Relaxed structures: Ta3Ru on amorphous HfSiO4

The learned potential PET-MAD made the oxide and the electrode by melting and quenching. DFT then relaxed the atoms toward forces of 0.1 eV/Å.

A periodic stack of oxide and electrode (Hf19O76Ru18Si19Ta53), relaxed in r2SCAN:
185
Lattice="10.5 0 0 0 10.5 0 0 0 27.0506" pbc="T T T"
Si 0.013 2.228 0.374
O 7.696 7.937 0.526
O 2.359 9.705 0.476
O 5.354 9.419 0.705
Hf 9.849 8.229 0.911
O 5.92 5.428 1.111
O 3.78 6.97 1.334
Hf 5.91 1.343 1.351
Si 6.718 8.922 1.414
O 3.348 4.312 1.732
O 7.419 10.378 1.683
Si 4.37 5.552 1.801
O 0.425 6.893 1.818
O 3.828 1.234 1.913
O 10.269 9.907 1.91
O 0.161 1.922 1.98
Hf 1.876 0.402 2.122
O 7.869 2.315 2.115
O 8.976 5.184 2.163
O 5.569 2.996 2.388
Hf 7.247 4.236 2.378
Hf 8.994 0.836 2.876
O 6.489 8.243 2.864
Si 9.941 6.235 2.959
O 8.989 7.643 3.083
Hf 3.727 2.913 3.219
O 2.151 9.351 3.232
O 4.734 5.552 3.392
Si 7.735 8.286 3.932
O 2.269 1.565 3.974
O 7.116 4.866 4.184
O 8.084 9.832 4.272
O 0.014 5.766 4.354
O 3.856 7.736 4.465
O 9.169 1.621 4.668
Si 4.067 6.166 4.734
Si 2.597 8.737 4.653
O 4.699 2.856 4.895
O 2.735 5.363 5.077
O 7.394 7.329 5.163
Si 6.822 5.837 5.424
O 1.459 7.937 5.469
O 3.189 10.024 5.494
Si 2.338 1.056 5.691
O 0.805 0.302 5.852
O 5.248 5.994 5.872
Ta 7.621 0.641 6.007
Hf 1.143 6.065 6.085
Hf 10.154 1.965 6.477
Ta 5.265 2.045 6.573
O 10.264 4.159 6.585
O 7.561 5.159 6.664
O 9.755 6.533 7.096
Si 9.04 5.075 7.227
Ta 3.654 9.921 7.698
Ru 6.22 10.066 7.736
Ta 0.915 9.936 7.781
Ta 2.823 2.139 8.03
Ta 7.647 2.41 8.319
Ta 4.544 6.705 8.311
Ta 8.65 10.351 8.527
Ta 0.601 3.82 8.722
O 8.929 4.398 8.689
Ta 5.14 3.918 8.769
Ru 2.675 5.106 8.793
Ta 9.791 7.742 8.764
Ru 7.019 7.847 8.892
Ru 0.108 1.501 9.389
Ta 5.316 1.214 9.472
Ta 2.186 7.932 9.469
Ta 4.825 8.861 10.087
Ta 2.648 0.362 10.225
Ta 6.311 6.081 10.628
Ta 0.01 9.514 10.655
Ta 8.942 4.253 10.831
Ru 6.38 3.497 10.936
Ta 7.539 9.218 10.933
Ta 8.365 1.434 11.082
Ta 3.65 3.089 11.114
Ta 1.254 5.285 11.085
Ru 8.891 6.838 11.052
Ru 3.664 6.373 11.246
Ta 0.717 2.525 11.7
Ta 5.159 0.384 12.149
Ru 0.75 7.564 12.205
Ta 2.803 9.094 12.328
Ta 5.642 7.93 12.662
Ru 2.68 1.151 13.006
Ta 5.057 4.891 13.048
Ta 10.488 10.424 13.052
Ru 7.622 5.178 13.214
Ru 6.41 2.46 13.386
Ta 8.518 7.819 13.449
Ru 7.6 10.329 13.385
Ta 10.234 5.265 13.461
Ta 8.858 2.576 13.61
Ta 2.372 4.041 13.613
Ta 3.127 6.867 13.935
Ta 4.262 2.2 14.694
Ru 0.774 2.36 14.722
Ta 0.606 8.046 14.699
Ta 4.547 9.405 14.701
Ta 5.955 6.846 15.119
Ta 9.624 0.368 15.473
Ta 6.776 3.939 15.528
Ta 2.023 10.487 15.475
Ta 6.702 0.783 15.599
Ru 3.911 4.933 15.695
Ta 8.813 6.216 15.949
Ru 8.278 8.752 15.948
Ta 1.236 5.625 16.066
Ta 9.789 3.586 16.359
Ta 3.219 7.807 16.732
Ta 2.556 3.063 16.83
Ta 4.306 0.445 17.092
Ta 6.12 8.537 17.117
Ru 7.923 2.14 17.285
Ru 5.142 2.956 17.321
Ta 0.324 8.773 17.294
Ta 5.457 5.68 17.624
Ta 0.464 1.217 17.672
Ta 8.496 10.401 18.086
Ru 2.298 9.804 18.262
Ta 2.836 5.571 18.356
O 6.655 7.131 18.76
O 7.401 9.626 19.848
O 4.635 0.316 20.143
Si 7.039 8.009 20.055
O 2.604 5.88 20.797
O 5.903 4.662 20.948
Hf 4.691 6.231 20.856
O 5.676 8.041 20.941
O 8.263 7.436 20.953
O 8.516 3.777 21.147
O 2.115 0.033 21.241
Si 3.538 0.768 21.211
Hf 6.273 0.054 21.314
O 6.608 1.973 21.444
O 0.211 6.968 21.404
O 3.358 2.353 21.52
Si 6.941 3.585 21.538
O 9.929 9.546 21.493
Si 9.539 8.006 21.743
Si 1.377 5.954 21.864
O 0.773 4.437 22.08
Hf 0.703 0.022 22.616
O 4.405 0.129 22.585
O 0.26 2.032 22.57
O 4.424 6.365 22.818
Hf 2.114 3.038 22.852
Hf 9.36 3.457 22.894
O 7.152 9.548 22.865
O 7.178 3.856 23.171
O 1.763 6.449 23.379
O 9.312 8.037 23.428
O 2.452 1.224 23.945
O 1.382 9.155 23.932
Si 4.032 0.674 24.112
Si 7.889 8.782 24.068
O 2.941 4.137 24.184
O 5.074 1.857 24.358
O 8.352 2.101 24.444
O 9.941 4.616 24.427
Hf 3.721 5.937 24.518
O 10.465 0.592 24.624
Hf 0.669 7.439 24.834
O 7.308 7.49 24.802
Hf 6.454 3.128 24.998
O 8.205 9.951 25.187
Si 9.015 0.862 25.271
O 5.466 4.868 25.256
O 3.733 10.089 25.292
O 2.414 7.208 25.744
Hf 1.644 10.409 25.703
O 4.921 7.225 25.822
Si 9.549 4.843 25.988
O 7.919 4.645 26.138
Hf 6.632 6.314 26.228
O 9.932 6.417 26.243
O 0.247 8.899 26.262
O 6.286 2.139 26.734
O 9.272 1.327 26.81
O 1.387 1.54 26.887
O 10.314 3.763 26.943
Hf 3.748 8.327 27.015

A periodic stack of oxide and electrode (Hf19O76Ru18Si19Ta53), relaxed in r2SCAN:
185
Lattice="10.5 0 0 0 10.5 0 0 0 26.8974" pbc="T T T"
O 8.712 0.806 0.326
O 1.289 3.993 0.346
O 3.678 5.117 0.344
O 1.66 7.417 0.285
O 5.091 0.524 0.414
O 2.448 10.278 0.353
O 3.442 2.454 0.822
O 7.334 8.655 0.86
Si 2.752 3.964 0.966
Hf 5.5 9.154 1.092
Hf 8.478 7.125 1.24
Hf 1.053 9.236 1.211
Si 9.358 1.315 1.713
O 9.576 2.912 1.657
O 9.605 5.377 1.789
O 6.899 6.042 1.776
O 6.044 3.48 1.92
O 0.217 0.51 2.072
Hf 5 1.887 2.128
O 9.872 8.176 2.381
O 4.275 8.386 2.477
O 2.764 4.147 2.562
O 6.086 0.166 2.663
Si 6.473 4.83 2.753
O 8.459 1.074 3.061
O 2.052 9.662 3.153
Hf 9.643 4.109 3.392
Si 7.323 0.07 3.697
O 7.742 4.377 3.653
O 5.229 5.31 3.694
Si 3.311 8.756 3.687
O 7.784 9.02 3.726
O 1.005 2.707 3.906
Si 1.968 4.069 3.95
Si 9.315 8.464 3.913
O 4.537 1.938 3.999
O 0.811 5.214 4.037
Hf 0.834 0.64 4.257
O 2.658 7.491 4.495
O 10.16 9.627 4.576
O 9.245 7.107 4.759
O 4.095 9.622 4.823
O 3.116 4.234 5.062
Si 4.615 4.922 5.142
O 6.996 0.629 5.193
O 9.635 4.133 5.618
O 1.909 0.211 5.844
Hf 5.504 1.929 5.819
O 5.606 3.888 5.853
O 4.374 6.276 6.026
Hf 10.28 5.965 6.055
Si 2.987 7.101 6.052
Si 3.31 9.992 6.21
O 1.739 6.257 6.657
O 4.242 0.649 6.846
O 3.067 8.517 6.902
Ru 8.213 8.238 6.996
Ta 8.008 0.364 7.21
Ru -0.001 0.793 7.313
Ta 9.697 3.128 7.403
Ta 7.047 2.648 8.341
Ru 9.479 6.147 8.613
Ta 6.363 8.225 8.618
Ta 1.455 5.421 8.74
Ta 4.659 1.313 8.808
Ta 9.341 8.827 9.005
Ta 1.619 2.723 9.091
Ta 4.392 4.043 9.163
Ta 7.122 5.38 9.287
Ta 2.163 8.077 9.505
Ru 4.601 6.566 9.64
Ta 9.394 1.221 9.726
Ta 1.562 0.125 9.814
Ru 4.17 9.795 10.006
Ta 6.993 10.393 10.237
Ta 9.577 3.848 10.34
Ta 6.47 2.911 10.901
Ta 7.554 7.418 11.04
Ru 1.837 4.287 11.091
Ta 10.189 6.436 11.1
Ta 3.589 2.418 11.416
Ta 10.077 9.356 11.523
Ru 2.402 6.846 11.587
Ta 5.016 8.279 11.68
Ta 4.719 5.213 11.855
Ta 0.813 1.76 11.972
Ru 7.696 4.836 12.146
Ru 5.505 0.741 12.295
Ta 2.497 9.61 12.375
Ta 8.551 1.78 12.526
Ru 10.338 4.056 12.972
Ta 7.334 9.473 12.962
Ru 8.862 7.269 13.596
Ru 2.871 1.3 13.652
Ta 5.443 3.036 13.658
Ta 0.871 7.269 13.672
Ta 6.41 6.684 13.798
Ta 2.343 4.409 13.941
Ta 3.632 7.266 13.928
Ta 9.779 10.053 14.058
Ta 8.178 3.978 14.526
Ta 4.811 9.836 14.484
Ta 7.162 1.171 14.954
Ta 0.45 2.329 14.968
Ru 10.411 5.344 15.318
Ta 1.739 9.942 15.296
Ta 4.614 4.911 15.686
Ta 7.377 8.867 15.729
Ta 3.691 2.046 15.919
Ru 10.16 8.011 15.951
Ta 2.222 6.832 16.237
Ru 5.103 7.761 16.199
Ta 8.003 6.076 16.363
Ta 9.461 0.381 16.63
Ta 6.575 3.268 16.814
Ta 1.791 4.027 16.865
Ru 3.418 9.633 16.945
Ta 5.752 0.356 17.122
Ta 9.436 3.489 17.131
Ta 1.277 1.382 17.686
Ta 5.714 6.069 17.957
Ta 8.824 8.377 17.973
Ta 10.402 6.116 18.082
Ta 1.027 9.047 18.065
Ru 3.216 5.678 18.23
Ta 4.33 3.429 18.357
Ru 7.711 4.799 18.675
O 0.689 1.266 19.886
O 0.992 9.226 20.09
O 4.766 2.86 20.505
O 10.207 6.51 20.517
O 10.245 3.832 20.668
O 7.914 5.118 20.79
Si 0.684 2.587 20.921
Si 0.392 0.031 21.027
O 2.24 2.922 21.048
Si 9.467 5.19 21.144
Hf 6.076 4.378 21.181
O 9.431 9.777 21.276
Si 3.657 2.373 21.601
Hf 0.79 7.851 21.698
O 4.869 5.77 21.77
O 2.79 8.135 21.893
O 3.633 0.802 21.957
O 0.075 1.55 22.075
O 1.247 9.995 22.366
O 1.531 5.99 22.576
O 9.592 5.243 22.772
O 6.98 0.228 22.918
O 3.961 3.267 22.924
Hf 3.533 6.576 22.903
O 7.398 7.876 22.884
O 6.829 3.88 22.95
Hf 8.564 9.471 23.001
Hf 3.214 9.792 23.169
O 0.964 3.489 23.365
Si 0.538 5.02 23.489
O 10.199 8.1 23.47
O 4.762 8.193 23.512
Hf 0.754 1.639 24.098
Si 6.287 7.863 24.061
Si 6.356 0.249 24.4
O 9.462 0.287 24.433
O 4.735 0.361 24.523
Si 3.719 3.638 24.491
O 3.437 5.261 24.522
O 2.159 0.241 24.611
O 2.342 7.704 24.604
Hf 6.701 4.447 24.792
O 6.241 6.41 24.773
O 6.771 9.21 24.937
O 0.475 5.48 25.035
O 2.607 2.622 25.109
O 7.227 1.361 25.246
O 5.093 3.39 25.301
Hf 0.351 7.645 25.403
O 10.021 2.346 25.567
Si 8.809 1.212 25.66
O 8.163 4.089 25.985
Hf 3.476 0.993 26.171
Hf 3.291 6.778 26.239
O 9.34 6.6 26.438
O 10.376 9.173 26.526
O 4.626 8.098 26.566
Hf 9.919 4.518 26.843

A periodic stack of oxide and electrode (Hf19O76Ru18Si19Ta53), relaxed in r2SCAN:
185
Lattice="10.5 0 0 0 10.5 0 0 0 26.0458" pbc="T T T"
O 5.392 9.765 0.104
Hf 0.957 2.6 0.389
O 3.121 5.796 0.388
O 9.517 2.297 0.698
Hf 9.96 6.473 0.679
Si 1.928 9.129 0.829
O 0.93 7.866 0.863
O 7.925 9.851 0.901
O 5.459 7.347 1.303
Si 4.99 8.899 1.407
O 3.358 8.731 1.627
O 1.23 10.44 1.583
O 8.582 7.291 1.732
O 2.083 2.922 2.021
O 7.45 3.448 2.026
Hf 4.078 6.148 1.965
O 10.488 5.221 2.154
O 4.665 4.09 2.253
Hf 8.011 8.928 2.67
O 5.858 9.449 2.667
O 4.33 1.566 2.766
Si 3.466 2.909 2.776
Si 6.217 4.031 2.916
Si 0.476 10.493 3.068
O 9.83 9.385 3.169
O 10.296 1.444 3.299
O 6.336 5.591 3.404
O 7.568 0.544 3.59
Hf 8.533 2.221 3.641
O 3.018 6.371 3.584
Si 10.33 5.326 3.744
Hf 5.527 0.595 4.002
O 6.302 2.994 4.135
O 8.76 5.235 4.171
O 1.618 10.201 4.161
O 3.188 3.452 4.276
O 0.552 4.024 4.437
O 0.524 6.648 4.376
O 4.19 9.774 4.541
Si 7.427 6.102 4.606
O 7.609 7.711 4.658
Si 2.075 6.669 4.859
Si 2.735 9.606 5.144
Si 1.952 3.85 5.245
O 2.432 8.063 5.532
O 8.397 2.463 5.577
O 5.507 1.372 5.901
O 2.253 5.364 5.906
O 6.871 5.395 5.973
O 1.946 2.656 6.323
Hf 6.514 3.332 6.364
O 2.739 10.479 6.514
O 4.522 3.682 6.777
Ta 7.811 8.615 6.957
Hf 3.808 1.756 7.071
Ru 6.396 0.077 7.459
Ta 8.917 1.794 7.465
Ta 0.905 2.309 8.063
Ta 7.176 6.146 8.051
Ru 9.888 10.042 8.206
Ta 1.748 5.465 8.306
Ta 10.082 7.416 8.279
Ta 2.007 10.063 8.356
Ta 9.689 4.535 8.609
Ta 4.63 4.102 8.76
Ta 5.467 8.604 8.821
Ta 7.119 2.968 9.204
Ru 2.623 7.581 9.407
Ta 7.703 0.011 9.612
Ta 5.112 1.05 9.731
Ta 2.692 2.232 10.086
Ta 8.068 7.725 10.2
Ta 9.696 1.879 10.356
Ta 5.611 6.375 10.578
Ta 0.101 9.599 10.559
Ru 0.807 3.963 10.666
Ta 0.585 6.732 10.791
Ta 8.249 4.933 10.922
Ta 3.016 5.226 10.925
Ta 3.09 9.648 10.945
Ta 5.206 3.618 11.476
Ta 5.839 9.429 11.633
Ta 7.267 1.819 11.936
Ru 8.407 9.288 12.237
Ru 4.332 1.244 12.383
Ta 3.596 7.483 12.5
Ta 1.528 1.085 12.627
Ta 9.854 3.49 12.683
Ru 9.337 6.637 12.674
Ru 2.78 3.433 12.951
Ta 0.827 8.63 13.033
Ru 7.077 4.551 13.056
Ta 6.833 7.174 13.093
Ta 9.456 0.644 13.469
Ta 1.406 5.518 13.542
Ta 4.495 5.469 13.879
Ta 3.594 9.803 13.895
Ta 6.781 0.175 14.393
Ta 5.31 2.762 14.381
Ru 8.092 2.73 14.71
Ta 9.245 5.182 14.874
Ru 2.98 1.613 14.975
Ta 0.523 2.766 14.967
Ta 8.538 8.522 15.117
Ta 0.924 10.229 15.21
Ru 0.172 7.19 15.252
Ta 2.645 7.533 15.401
Ta 5.394 8.068 15.416
Ru 2.827 4.228 15.618
Ta 6.704 5.201 15.824
Ru 5.184 0.245 16.292
Ru 9.26 0.786 16.314
Ta 6.809 2.247 16.914
Ta 4.246 5.795 17.028
Ta 3.008 10.034 16.966
Ta 4.08 2.603 17.108
Ta 0.983 5.178 17.054
Ta 9.114 3.614 17.191
Ta 1.083 1.786 17.295
Ta 7.49 9.743 17.332
Ru 6.614 7.269 17.409
Ta 0.445 8.527 17.371
Ta 8.972 6.444 17.586
Ru 2.955 7.619 18.075
Ru 6.605 4.356 18.216
O 1.132 5.147 19.215
Si 0.739 6.857 19.395
O 0.301 8.616 19.484
O 9.545 6.476 19.676
O 5.83 9.937 19.801
O 3.03 0.297 19.935
O 8.444 9.734 19.898
O 1.763 2.642 20.313
O 6.05 4.831 20.362
O 0.339 0.412 20.504
Hf 7.842 5.662 20.459
O 3.895 8.377 20.489
Si 9.973 9.543 20.521
Si 4.318 9.933 20.485
Si 7.07 9.173 20.563
Si 1.802 1.083 20.694
O 6.982 7.576 20.818
O 1.397 6.857 21.005
Hf 1.364 4.5 21.124
O 3.238 5.117 21.258
O 8.568 4.038 21.5
O 4.54 0.106 21.95
Hf 4.979 4.392 21.93
O 9.84 8.771 21.931
O 8.042 1.332 22.015
Hf 3.383 7.201 22.022
O 6.913 9.564 22.151
O 10.386 2.485 22.349
O 5.818 2.683 22.28
Si 8.765 2.682 22.346
O 2.05 1.012 22.372
O 0.043 5.455 22.479
O 5.122 6.282 22.602
O 2.062 8.806 22.664
Hf 6.264 0.923 22.908
O 7.713 6.173 22.868
Hf 0.517 7.475 22.909
O 1.989 3.571 23.076
Hf 6.465 7.77 23.064
Si 1.207 2.166 23.229
O 4.529 8.509 23.43
O 2.271 6.444 23.605
Hf 3.269 10.044 23.701
Hf 9.071 5.21 23.821
O 8.452 3.19 23.926
O 4.428 4.109 24.04
O 4.463 1.274 24.224
O 9.995 6.897 24.6
O 7.165 0.672 24.741
O 0.992 1.579 24.684
O 7.177 8.495 24.737
Hf 2.58 4.856 24.776
Si 4.521 2.733 24.984
O 2.396 9.61 25.411
O 0.752 4.377 25.545
Si 6.99 9.832 25.647
O 3.088 2.951 25.724
O 5.891 2.892 25.819
O 8.528 4.991 25.819
Hf 7.9 3.091 25.979

A periodic stack of oxide and electrode (Hf19O76Ru18Si19Ta53), relaxed in r2SCAN:
185
Lattice="10.5 0 0 0 10.5 0 0 0 26.5438" pbc="T T T"
Hf 8.645 9.112 0.034
Hf 3.613 5.539 0.178
O 8.947 2.456 0.428
O 3.234 0.241 0.701
Hf 4.537 2.129 0.823
Si 0.022 2.435 0.795
O 9.63 7.369 0.758
O 0.534 0.902 0.903
O 6.305 3.027 0.88
O 1.645 5.258 1.194
Si 7.819 3.251 1.301
O 8.245 4.795 1.265
O 6.844 8.139 1.332
Hf 0.924 7.044 1.814
O 9.256 9.762 1.791
O 1.425 9.266 2.022
O 4.059 5.452 2.144
Si 3.015 9.929 2.11
Si 0.163 10.402 2.13
O 3.249 2.667 2.228
O 0.343 3.127 2.248
Hf 8.291 6.531 2.199
O 4.198 8.868 2.215
O 5.667 0.971 2.4
O 8.041 2.432 2.771
Hf 2.261 4.197 2.776
O 10.038 6.417 3.1
O 2.35 6.862 3.298
Si 6.737 1.612 3.426
Hf 5.813 8.917 3.397
O 2.898 0.269 3.496
O 0.099 0.639 3.527
O 7.212 5.485 3.618
Si 3.841 6.231 3.598
O 7.821 8.108 3.729
O 7.312 0.212 4.149
O 5.033 7.2 4.061
Hf 10.185 2.617 4.215
O 3.528 4.836 4.432
O 1.026 4.271 4.471
O 6.359 2.583 4.637
O 4.945 9.928 4.848
Si 3.658 0.384 4.951
Si 7.775 5.173 5.044
O 9.039 4.143 5.052
Si 8.764 8.127 5.052
O 10.265 8.696 5.058
O 1.287 1.944 5.222
O 9.251 1.141 5.543
O 3.976 1.9 5.469
O 8.651 6.558 5.627
Hf 0.603 0.005 5.743
Si 7.895 0.263 5.694
Hf 2.503 3.547 5.916
Hf 0.133 5.482 6.059
O 8.014 9.169 6.125
O 2.62 10.276 6.091
O 6.816 4.728 6.308
Hf 5.74 2.69 6.546
O 2.016 5.682 6.626
O 6.966 0.988 6.791
O 4.27 4.042 7.001
Ta 8.406 4.687 8
Ta 5.439 5.471 8.028
Ta 2.608 0.483 8.137
Ru 0.038 0.763 8.279
Ta 0.682 3.344 8.275
Ta 2.204 6.143 8.593
Ta 8.916 8.52 8.569
Ta 7.711 1.179 8.792
Ta 3.456 3.175 8.82
Ru 10.227 6.153 9.311
Ru 6.346 3.447 9.468
Ta 4.386 8.069 9.454
Ta 5.028 0.713 9.628
Ta 1.245 9.097 9.576
Ta 7.398 6.345 10.03
Ta 9.079 3.392 10.182
Ta 7.011 9.38 10.417
Ta 4.412 5.376 10.484
Ru 9.508 0.344 10.622
Ta 1.452 1.497 10.565
Ta 1.702 4.251 10.982
Ta 9.629 8.302 11.12
Ta 4.385 2.658 11.389
Ta 1.933 7.04 11.446
Ta 3.279 9.869 11.389
Ru 7.231 1.687 11.465
Ru 5.132 7.43 11.83
Ta 9.619 5.545 11.893
Ta 6.866 4.366 12.271
Ta 9.961 2.632 12.543
Ta 5.757 10.34 12.722
Ta 7.545 7.412 12.769
Ta 0.79 10.13 12.844
Ru 8.531 10.189 12.939
Ta 4.011 4.933 13.241
Ta 2.244 2.218 13.285
Ta 3.376 7.897 13.661
Ru 4.999 2.241 13.756
Ta 1.227 5.1 13.815
Ta 10.225 7.59 13.772
Ta 7.659 2.059 14.039
Ru 3.575 0.003 14.338
Ta 8.64 4.9 14.633
Ru 6.787 9.051 14.779
Ta 6.109 6.572 15.001
Ta 10.408 2.74 15.192
Ta 9.178 10.301 15.419
Ta 5.86 3.833 15.608
Ta 1.564 8.283 15.656
Ta 1.649 0.562 15.838
Ta 6.044 0.638 15.841
Ta 2.621 3.486 15.777
Ta 3.433 6.09 15.833
Ru 8.945 7.616 16.089
Ta 0.39 5.786 16.436
Ta 4.235 8.926 16.358
Ta 8.018 2.359 16.832
Ru 3.913 1.577 16.947
Ta 7.77 5.404 17.272
Ta 6.991 8.61 17.28
Ru 10.386 1.065 17.51
Ru 5.444 6.408 17.513
Ru 9.951 3.896 17.64
Ta 10.448 8.928 17.87
Ta 4.61 3.98 18.134
Ru 2.32 4.713 18.093
Ru 2.326 9.988 18.092
Ta 2.464 7.42 18.293
Ta 5.346 0.34 18.466
Ta 1.99 2.215 18.681
Ru 4.746 8.506 18.909
Si 0.233 5.013 19.504
O 1.405 6.229 19.515
O 10.239 8.503 19.755
O 5.252 3.471 19.915
O 6.365 1.165 20.302
O 2.296 2.209 20.647
O 8.279 9.845 20.562
Si 9.789 9.4 20.986
Si 5.893 2.608 21.074
O 10.47 4.874 21.122
O 5.657 9.336 21.155
Si 6.935 10.395 21.216
O 0.264 0.056 21.593
O 7.163 3.346 21.749
O 4.866 2.151 22.262
Hf 2.888 2.513 22.432
O 4.341 7.262 22.421
O 9.773 8.505 22.377
O 3.279 4.613 22.508
Si 5.358 8.533 22.567
O 7.277 0.388 22.69
O 6.84 8.009 22.91
Hf 0.084 5.027 23.008
Si 4.175 5.777 23.166
O 8.695 5.838 23.243
O 1.18 3.295 23.46
Hf 7.321 4.215 23.472
Hf 0.591 10.126 23.509
O 5.642 5.261 23.574
O 4.9 9.711 23.604
O 2.374 0.765 23.65
Hf 8.532 7.727 23.75
O 9.395 3.694 24.082
O 0.761 6.536 24.112
O 10.191 1.152 24.341
O 2.105 8.792 24.332
Hf 6.465 0.9 24.438
Si 0.09 2.676 24.54
O 6.946 2.745 24.622
O 3.326 6.277 24.557
Si 1.994 7.251 24.856
O 9.766 9.025 24.895
Hf 3.626 10.081 25.186
O 4.718 1.214 25.425
O 7.411 7.728 25.514
O 7.441 10.492 25.821
O 0.718 3.029 25.998
O 4.878 8.754 26.004
O 3.8 3.702 26.313
O 5.451 6.258 26.52
O 2.111 7.293 26.46
Si 6.033 7.731 26.46

A periodic stack of oxide and electrode (Hf19O76Ru18Si19Ta53), relaxed in r2SCAN:
185
Lattice="10.5 0 0 0 10.5 0 0 0 27.1353" pbc="T T T"
O 3.631 0.225 0.075
O 5.358 2.223 0.13
O 9.973 7.303 0.069
Hf 8.15 5.62 0.214
O 1.185 9.572 0.454
O 4.031 8.021 0.554
O 9.79 2.365 0.653
O 6.715 4.368 0.746
Si 5.518 3.401 1.216
O 4.029 4.167 1.3
O 9.133 10.101 1.491
Hf 0.669 6.288 1.633
O 7.284 6.934 1.62
O 2.766 6.173 1.883
Hf 7.513 8.892 1.875
O 9.402 5.399 2.046
Si 1.485 9.536 2.044
O 5.694 9.542 1.968
Si 4.368 8.603 2.074
Hf 9.702 1.391 2.328
O 1.319 4.162 2.312
Si 2.879 4.631 2.429
O 0.596 8.253 2.549
O 3.009 9.367 2.512
O 5.811 2.915 2.728
O 0.948 0.35 2.845
O 4.74 7.417 3.1
O 7.91 1.407 3.171
Hf 7.655 6.091 3.58
O 8.357 8.131 3.597
O 8.05 3.977 3.725
O 0.847 6.184 3.702
Si 7.064 2.658 3.756
O 3.403 4.384 3.926
O 10.467 2.345 3.994
Hf 10.311 4.427 3.981
Hf 10.274 7.756 4.492
O 9.196 6.002 4.826
O 4.614 9.374 4.935
Hf 1.236 0.933 4.996
O 6.32 6.191 4.955
O 3.079 1.609 5.066
Hf 4.76 7.341 5.094
O 6.426 2.421 5.234
O 0.154 9.691 5.327
Si 2.78 4.808 5.405
O 1.233 4.262 5.533
O 3.117 6.367 5.56
Hf 4.64 2.199 6.11
O 0.675 7.476 6.255
O 2.369 9.736 6.28
O 3.792 4.022 6.445
Si 4.005 9.657 6.397
O 0.586 1.671 6.732
Si 0.956 8.961 6.98
O 4.646 0.456 7.129
O 4.576 8.294 7.137
Ta 0.077 3.601 7.446
Ta 7.772 2.676 7.876
Ta 9.794 0.763 8.127
Ru 0.144 6.29 8.088
Ru 8.656 8.799 8.359
Ta 3.988 4.107 8.56
Ta 8.408 5.575 8.686
Ta 6.053 8.697 8.701
Ta 2.772 6.718 9.102
Ta 4.84 1.078 9.322
Ru 1.627 4.278 9.31
Ta 1.649 1.639 9.466
Ta 0.585 8.966 9.54
Ru 3.543 9.193 9.627
Ta 9.493 3.038 9.947
Ta 7.487 0.61 10.008
Ta 6.485 3.43 9.969
Ta 5.583 6.487 10.422
Ta 8.192 8.195 10.6
Ta 0.255 6.109 10.655
Ta 3.673 2.99 11.095
Ru 8.347 5.344 11.162
Ta 10.231 0.514 11.307
Ru 3.2 5.482 11.341
Ta 5.485 9.192 11.444
Ta 2.666 0.262 11.473
Ta 2.595 7.912 11.696
Ru 8.099 2.708 12.098
Ta 0.993 3.476 12.069
Ta 6.046 4.697 12.447
Ta 5.538 1.428 12.465
Ta 10.249 8.226 12.502
Ru 7.244 7.23 12.78
Ta 7.983 10.191 12.882
Ta 1.36 5.91 13.381
Ru 4.338 6.979 13.471
Ta 9.741 1.917 13.795
Ta 3.914 3.731 13.849
Ta 9.022 5.015 13.827
Ta 3.779 9.678 13.763
Ta 2.266 1.576 13.949
Ru 0.38 10.061 14.198
Ru 6.321 9.091 14.499
Ta 6.968 3.078 14.574
Ta 8.865 7.776 14.924
Ta 1.707 8.015 14.918
Ta 6.255 6.207 15.002
Ta 1.085 3.779 15.15
Ta 5.129 1.028 15.419
Ta 8.261 0.211 15.717
Ta 3.303 5.817 15.669
Ru 9.17 3.079 16.206
Ru 2.619 10.176 16.207
Ta 0.563 1.235 16.314
Ta 4.675 8.447 16.33
Ru 5.18 4.109 16.411
Ta 0.187 6.14 16.441
Ta 3.098 2.624 16.836
Ta 10.451 9.064 16.896
Ta 7.898 5.092 16.96
Ta 6.631 2.312 17.445
Ta 7.523 7.773 17.45
Ru 6.43 10.205 17.465
Ta 2.329 7.534 17.715
Ru 2.539 4.977 17.896
Ta 5.192 6.198 17.962
Ta 4.11 0.167 18.144
Ta 0.333 3.575 18.074
Ta 9.092 0.959 18.318
Ru 1.776 1.229 18.508
Ru 8.421 3.317 18.916
O 8.349 7.826 19.523
O 9.688 10.123 19.924
O 5.344 5.962 20.005
Hf 7.323 6.093 20.177
Si 9.099 8.769 20.623
O 7.694 4.123 20.725
O 1.793 1.467 20.892
Hf 3.547 5.523 20.912
Hf 10.403 1.157 21.19
O 3.316 3.632 21.155
O 4.393 1.163 21.295
O 9.623 5.491 21.445
O 1.779 6.27 21.366
O 10.279 7.957 21.387
Si 3.119 2.106 21.546
O 8.117 9.424 21.739
Si 8.846 4.117 21.879
Si 0.311 6.524 21.944
O 7.065 7.1 21.903
O 9.809 2.844 21.957
Si 7.069 8.536 22.619
O 4.509 5.792 22.714
O 5.68 9.384 22.658
O 0.139 0.068 22.885
Hf 5.214 0.713 23.049
O 6.839 1.771 23.075
O 3.036 1.971 23.226
O 8.046 4.224 23.281
O 0.348 6.326 23.551
Si 7.073 3.113 23.97
O 5.568 3.723 24.135
O 2.926 4.394 24.145
Si 4.477 4.963 24.084
O 7.616 8.499 24.16
Si 0.566 10.122 24.359
Si 2.428 2.9 24.47
O 0.84 2.874 24.645
O 2.16 10.074 24.631
O 4.797 0.657 25.047
O 0.012 8.641 24.977
O 7.88 2.675 25.309
O 10.194 0.508 25.52
Hf 0.514 6.611 25.46
O 5.35 8.524 25.479
O 4.634 5.643 25.55
Si 6.908 8.163 25.581
O 2.429 7.471 25.691
O 3.121 2.484 25.877
Hf 9.765 2.803 25.864
Hf 3.545 9.255 25.886
O 7.266 6.634 25.953
O 9.605 4.843 26.099
Si 4.255 1.448 26.379
O 7.718 9.017 26.791
Hf 9.818 9.419 26.791
O 1.509 5.538 26.937
Hf 3.415 6.211 26.958
